Relaxed point defects in SiTeSe (Cc)

Each is one defect in a periodic cell, named by the atoms that it adds and removes. Nearby atoms may have rearranged, and its site needn't be the most stable one. Unless it was free, the lattice is the bulk crystal's, which may come from another functional.

Se in place of one Si atom (Se17Si15Te16, charge +2), relaxed in r2SCAN+rVV10:
48
Lattice="-8.5492 8.7331 -0.0235 -8.5492 -8.7331 -0.0235 8.0861 0 9.5191" pbc="T T T"
Si -12.907 -3.241 0.004
Si -4.273 -3.158 0.013
Si -8.503 1.183 0.103
Te -6.554 -3.353 1.086
Se -10.9 -3.153 1.109
Te -10.792 1.037 1.153
Te -2.138 0.996 1.152
Se -6.517 -7.593 1.284
Se -2.339 -3.222 1.258
Te -6.517 5.335 1.297
Se -6.593 1.155 1.377
Si -6.537 -5.54 2.311
Si -10.851 -1.191 2.299
Si -2.126 -1.211 2.356
Si -6.495 3.152 2.512
Te -8.818 -5.448 3.408
Se -4.597 -5.595 3.52
Se -8.86 -1.207 3.454
Se -0.138 -1.173 3.479
Te -4.493 7.628 3.557
Se -4.49 3.049 3.669
Te -8.735 3.319 3.661
Te -4.223 -1.17 3.765
Si -8.648 -3.221 4.522
Si -4.571 -7.592 4.667
Si -0.114 -3.116 4.685
Si -4.458 1.122 4.924
Se -6.676 -3.233 5.655
Se -2.591 -7.434 5.834
Te 1.791 1.051 5.92
Se 1.768 -3.105 5.975
Te -6.773 0.942 5.959
Te -2.309 -3.081 6.135
Se -2.451 1.269 6.054
Te -2.14 5.519 6.124
Si -2.869 -5.507 6.963
Si -6.904 -1.376 6.969
Si 1.852 -1.122 7.156
Si -2.378 3.192 7.306
Se -0.975 -4.739 7.854
Te -0.754 7.317 7.94
Se 3.821 -1.181 8.345
Te 3.574 3.306 8.303
Te -4.663 3.369 8.296
Se -5.074 -1.267 8.354
Te -0.336 -1.008 8.399
Se -0.42 3.178 8.476
Se -0.343 -7.535 9.386

Se in place of one Si atom (Se17Si15Te16, charge +1, atomic moments summing to 0.6 μB), loosely relaxed in r2SCAN+rVV10:
48
Lattice="-8.5492 8.7331 -0.0235 -8.5492 -8.7331 -0.0235 8.0861 0 9.5191" pbc="T T T"
Si -12.904 -3.204 -0.027
Si -4.26 -3.195 0.008
Si -8.528 1.178 0.028
Te -6.51 -3.421 1.124
Se -10.914 -3.141 1.118
Te -10.802 1.053 1.122
Te -2.236 0.966 1.186
Te -6.558 5.424 1.215
Se -2.326 -3.218 1.251
Se -6.599 1.229 1.269
Se -6.355 -7.669 1.425
Si -10.825 -1.167 2.287
Si -6.452 -5.601 2.383
Si -2.199 -1.227 2.39
Si -6.55 3.227 2.418
Te -8.755 -5.444 3.436
Se -8.845 -1.211 3.453
Te -13.017 -1.022 3.534
Te -4.441 -0.97 3.51
Se -0.27 -1.226 3.608
Se -4.568 3.184 3.599
Te -8.76 3.319 3.608
Se -4.562 -5.529 3.662
Si -8.662 -3.215 4.573
Si -4.516 -7.542 4.767
Si -0.228 -3.196 4.801
Si -4.503 1.217 4.791
Se -6.676 -3.183 5.699
Se -2.56 -7.475 5.944
Te -6.765 1.008 5.925
Se -2.498 1.279 5.922
Te -2.474 -3.225 5.983
Se 1.74 -3.157 5.976
Te 1.8 1.029 5.95
Te -2.223 5.522 6.048
Si -6.851 -1.289 6.975
Si -2.628 -5.49 7.082
Si 1.813 -1.175 7.144
Si -2.417 3.207 7.17
Te -0.659 7.457 7.978
Se -0.709 -5.29 8.242
Se -4.99 -1.223 8.318
Se 3.774 -1.219 8.345
Te -4.659 3.344 8.27
Te 3.727 3.32 8.323
Te -0.385 -1.036 8.36
Se -0.466 3.145 8.356
Se -0.333 -7.533 9.457

Te in place of one Si atom (Se16Si15Te17, charge +2), relaxed in r2SCAN+rVV10:
48
Lattice="-8.5492 8.7331 -0.0235 -8.5492 -8.7331 -0.0235 8.0861 0 9.5191" pbc="T T T"
Si -12.928 -3.231 0.02
Si -4.254 -3.17 -0.01
Si -8.504 1.19 0.105
Te -6.528 -3.381 1.079
Se -10.922 -3.146 1.129
Se -2.329 -3.22 1.247
Te -10.792 1.043 1.161
Te -2.238 0.984 1.155
Se -6.378 -7.618 1.34
Te -6.536 5.356 1.316
Se -6.599 1.178 1.386
Si -6.469 -5.551 2.333
Si -10.841 -1.182 2.313
Si -2.154 -1.214 2.357
Si -6.51 3.171 2.527
Te -8.774 -5.473 3.375
Se -8.845 -1.234 3.451
Se -0.17 -1.153 3.485
Se -4.557 -5.571 3.583
Te -4.468 7.64 3.599
Te -4.264 -1.173 3.741
Se -4.504 3.061 3.687
Te -8.751 3.333 3.672
Si -8.667 -3.256 4.518
Si -4.553 -7.579 4.706
Si -0.139 -3.098 4.693
Si -4.462 1.113 4.909
Se -6.698 -3.26 5.665
Se -2.583 -7.4 5.884
Te -6.78 0.928 5.938
Te 1.792 1.058 5.932
Se 1.757 -3.094 5.964
Se -2.463 1.209 6.048
Te -2.341 -3.029 6.127
Te -2.19 5.433 6.051
Si -2.874 -5.446 6.968
Si -6.914 -1.389 6.961
Si 1.853 -1.121 7.157
Si -2.375 3.156 7.262
Se -0.968 -4.696 7.859
Te -0.755 7.318 7.926
Se -5.081 -1.272 8.342
Se 3.832 -1.194 8.325
Te 3.576 3.318 8.32
Te -4.65 3.354 8.278
Te -0.321 -1.016 8.425
Se -0.428 3.168 8.453
Te -0.291 -7.495 9.267

Te in place of one Si atom (Se16Si15Te17, charge +1, atomic moments summing to 0.6 μB), relaxed in r2SCAN+rVV10:
48
Lattice="-8.5492 8.7331 -0.0235 -8.5492 -8.7331 -0.0235 8.0861 0 9.5191" pbc="T T T"
Si -12.919 -3.195 0.02
Si -8.546 1.183 0.05
Te -6.481 -3.431 1.135
Te -10.815 1.05 1.149
Te -2.198 0.982 1.108
Se -2.316 -3.207 1.227
Se -10.931 -3.135 1.167
Se -6.612 1.244 1.285
Te -6.563 5.439 1.274
Se -6.274 -7.682 1.475
Si -10.828 -1.162 2.33
Si -2.203 -1.2 2.345
Si -6.409 -5.598 2.409
Si -6.569 3.231 2.452
Te -8.735 -5.479 3.4
Te -4.458 -0.954 3.432
Se -8.836 -1.244 3.468
Se -0.278 -1.192 3.569
Se -4.589 3.169 3.641
Te -8.777 3.339 3.64
Se -4.521 -5.531 3.689
Te -4.434 7.711 3.657
Si -8.684 -3.265 4.562
Si -4.482 -7.526 4.829
Si -0.26 -3.148 4.791
Si -4.516 1.182 4.793
Se -6.686 -3.248 5.672
Te -2.541 -3.132 5.908
Te -6.791 0.944 5.911
Se -2.529 1.182 5.949
Te -2.295 5.389 5.947
Se -2.527 -7.394 6.012
Se 1.714 -3.118 5.959
Te 1.813 1.056 5.978
Si -6.851 -1.364 6.961
Si -2.636 -5.362 7.085
Si -2.432 3.141 7.146
Si 1.801 -1.156 7.154
Te -0.632 7.293 7.973
Se -0.734 -5.033 8.226
Se -5.007 -1.241 8.323
Se 3.781 -1.224 8.323
Te -4.673 3.333 8.253
Te -0.385 -1.038 8.395
Se -0.494 3.135 8.353
Te 3.733 3.351 8.351
Te -0.184 -7.552 9.268
Si 3.839 -3.2 9.501

Si in place of one Se atom (Se15Si17Te16, charge -2), loosely relaxed in r2SCAN+rVV10:
48
Lattice="-8.5492 8.7331 -0.0235 -8.5492 -8.7331 -0.0235 8.0861 0 9.5191" pbc="T T T"
Si -4.491 -3.423 0.119
Si -14.793 1.4 0.905
Se -10.873 -3.157 1.142
Se -2.385 -3.226 1.11
Te -10.738 1.036 1.115
Te -2.177 1.019 1.07
Se -6.543 1.206 1.218
Te -6.498 5.423 1.156
Te -6.531 -3.144 1.505
Si -2.267 -1.2 2.225
Si -6.532 -5.532 2.342
Si -10.798 -1.172 2.319
Si -6.479 3.208 2.352
Se -0.32 -1.252 3.46
Se -8.863 -1.215 3.527
Te -13.008 -1.021 3.511
Te -4.402 -0.931 3.531
Te -8.733 3.315 3.483
Se -4.551 3.232 3.586
Te -0.193 3.285 3.61
Se -4.627 -5.51 3.714
Si -4.503 -7.539 4.733
Si -8.798 -3.212 4.725
Si -0.269 -3.2 4.686
Si -4.401 1.255 4.788
Te -6.708 1.025 5.822
Te -2.489 -3.293 5.862
Se 1.672 -3.198 5.899
Se -6.788 -3.124 5.856
Se -2.572 -7.52 5.97
Te 1.824 0.959 5.954
Se -2.533 1.368 6.038
Te -2.399 5.47 5.988
Si -2.506 -5.5 7.084
Si 1.777 -1.255 7.131
Si -6.761 -1.166 7.051
Si -2.605 3.335 7.407
Se -0.557 -5.506 8.247
Se -4.788 -1.219 8.249
Te -8.956 -0.944 8.222
Se -0.379 3.115 8.235
Te -4.736 -5.375 8.256
Se 3.728 -1.53 8.288
Te -0.403 -1.055 8.357
Te -5.166 2.917 8.759
Si -0.278 -7.455 9.492
Si -4.743 -3.172 9.456
Si -0.39 1.216 9.478

Si in place of one Se atom (Se15Si17Te16, charge -1, atomic moments summing to 0.4 μB), loosely relaxed in r2SCAN+rVV10:
48
Lattice="-8.5492 8.7331 -0.0235 -8.5492 -8.7331 -0.0235 8.0861 0 9.5191" pbc="T T T"
Si -8.309 -7.574 0.022
Si -4.309 -3.171 0.043
Si -8.595 1.183 0.015
Si -14.709 1.237 0.891
Te -2.102 1.024 1.139
Se -10.919 -3.147 1.187
Se -2.307 -3.148 1.181
Te -10.835 1.051 1.165
Se -6.638 1.214 1.221
Te -6.535 5.402 1.155
Te -6.477 -3.284 1.282
Si -6.476 -5.636 2.274
Si -2.215 -1.152 2.333
Si -10.89 -1.163 2.353
Si -6.54 3.207 2.373
Te -8.741 -5.411 3.459
Te -4.431 -1.002 3.519
Se -4.566 3.167 3.54
Se -8.941 -1.21 3.563
Se -0.282 -1.218 3.576
Te -8.747 3.331 3.574
Te -4.556 7.748 3.565
Se -4.636 -5.489 3.712
Si -8.791 -3.233 4.685
Si -4.482 1.191 4.73
Si -4.536 -7.499 4.773
Si -0.248 -3.18 4.775
Se -6.796 -3.157 5.823
Te -2.478 -3.337 5.937
Te -6.709 1.026 5.903
Te -2.457 5.407 5.928
Se -2.589 -7.548 5.982
Se 1.692 -3.146 6
Te 1.768 1.041 5.965
Se -2.541 1.236 5.952
Si -6.774 -1.215 7.049
Si -2.468 -5.553 7.138
Si -2.516 3.212 7.13
Si 1.761 -1.157 7.166
Se -4.804 -1.279 8.236
Te -8.976 -1.019 8.203
Se -0.516 -5.596 8.302
Se 3.735 -1.219 8.332
Te -4.74 3.332 8.338
Te 3.85 3.3 8.343
Te -0.448 -1.046 8.369
Se -0.567 3.156 8.351
Si -4.768 -3.211 9.472

Si in place of one Te atom (Se16Si17Te15, charge -2), loosely relaxed in r2SCAN+rVV10:
48
Lattice="-8.5492 8.7331 -0.0235 -8.5492 -8.7331 -0.0235 8.0861 0 9.5191" pbc="T T T"
Si -4.285 -3.149 0.025
Si -8.608 -7.528 0.098
Si -12.845 -3.157 0.111
Se -6.4 1.146 0.78
Te -6.539 -3.322 1.161
Se -10.839 -3.02 1.206
Si -10.48 1.16 1.154
Se -6.629 -7.514 1.274
Se -2.359 -3.091 1.268
Te -2.3 1.11 1.289
Te -6.566 5.296 1.274
Si -6.793 2.896 2.173
Si -10.613 -0.917 2.259
Si -6.51 -5.503 2.399
Si -2.246 -1.114 2.469
Te -9.239 2.724 2.871
Te -12.833 -0.931 3.485
Se -4.544 -5.514 3.582
Te -8.712 -5.364 3.608
Se -8.731 -1.207 3.595
Te -4.502 -1.077 3.614
Se -4.945 3.07 3.583
Se -0.339 -1.155 3.668
Si 0.064 -3.419 4.437
Si -4.457 -7.509 4.757
Si -8.804 -3.141 4.788
Si -4.645 1.134 4.783
Te -2.191 -3.384 5.809
Se -6.55 5.68 5.791
Se -2.659 1.242 5.923
Te -2.549 5.402 5.872
Te -6.837 1.037 6.021
Te 1.88 1.078 5.954
Se -2.563 -7.52 6.052
Se -6.902 -3.153 6.097
Si -2.422 -5.468 7.105
Si 1.836 -1.192 7.055
Si -2.484 3.215 7.117
Si -6.838 -1.152 7.239
Te -0.444 -1.101 8.112
Se -0.468 3.063 8.152
Te -4.609 -5.304 8.333
Se -0.506 -5.596 8.385
Se 3.722 -1.17 8.403
Te -4.657 3.346 8.385
Se -4.881 -1.175 8.453
Te -0.485 7.692 8.474
Si -0.455 1.068 9.414

Si in place of one Te atom (Se16Si17Te15, charge -1, atomic moments summing to 0.4 μB), relaxed in r2SCAN+rVV10:
48
Lattice="-8.5492 8.7331 -0.0235 -8.5492 -8.7331 -0.0235 8.0861 0 9.5191" pbc="T T T"
Si -8.57 -7.548 0.011
Si -12.781 -3.175 -0.007
Si -8.668 1.143 0.087
Se -6.547 1.216 1.088
Se -6.615 -7.521 1.211
Te -6.528 -3.342 1.163
Se -10.843 -3.092 1.174
Se -2.345 -3.142 1.192
Te -2.263 1.051 1.197
Te -6.489 5.401 1.164
Si -10.699 1.192 1.267
Si -10.718 -0.959 2.189
Si -6.529 3.15 2.291
Si -6.535 -5.535 2.381
Si -2.273 -1.169 2.373
Te -8.788 3.265 3.426
Se -8.805 -1.211 3.512
Te -12.9 -1.046 3.503
Se -4.582 -5.589 3.571
Te -8.737 -5.39 3.583
Se -0.307 -1.249 3.552
Te -4.491 -1.04 3.557
Se -4.615 3.156 3.569
Si -4.499 -7.593 4.714
Si -0.237 -3.252 4.699
Si -8.802 -3.143 4.728
Si -4.524 1.18 4.746
Se -2.545 -7.526 5.936
Te -2.452 -3.347 5.903
Se 1.727 -3.17 5.892
Te -6.763 1.045 5.914
Te 1.829 1.015 5.934
Se -2.569 1.216 5.937
Te -2.498 5.386 5.911
Se -6.86 -3.143 5.979
Si -2.489 -5.548 7.102
Si -6.757 -1.151 7.125
Si 1.753 -1.203 7.106
Si -2.434 3.192 7.138
Se -0.545 -5.589 8.324
Te -4.69 -5.386 8.297
Se 3.722 -1.28 8.299
Se -4.794 -1.2 8.32
Te -0.43 -1.066 8.332
Te -8.966 -1.031 8.327
Se -0.467 3.062 8.266
Te -4.633 3.247 8.367
Si 3.788 -3.238 9.505
